Relaxed crystal structures

CuHg2InS4 (I-42m), relaxed in r2SCAN:
{"group": "I-42m", "cell": {"a": 5.681, "c": 11.66}, "sites": [["Cu", "2a", 0, 0, 0], ["In", "2b", 0, 0, 0.5], ["Hg", "4d", 0, 0.5, 0.25], ["S", "8i", 0.2355, 0.2355, 0.1128]]}

In2Te2S (Imm2), relaxed in r2SCAN:
{"group": "Imm2", "cell": {"a": 4.395, "b": 12.79, "c": 6.061}, "sites": [["In", "4d", 0, 0.1514, 0], ["Te", "4d", 0, 0.3507, 0.2], ["S", "2a", 0, 0, 0.2399]]}

In2Te2S (Cc), relaxed in r2SCAN:
{"group": "Cc", "cell": {"a": 7.418, "b": 12.895, "c": 7.595, "beta": 109.12}, "sites": [["In", "4a", 0, 0.4095, 0], ["In", "4a", -0.0562, 0.7578, -0.0112], ["Te", "4a", 0.3069, 0.0743, 0.1095], ["Te", "4a", 0.3424, 0.7245, 0.0973], ["S", "4a", 0.3446, 0.4088, 0.1249]]}
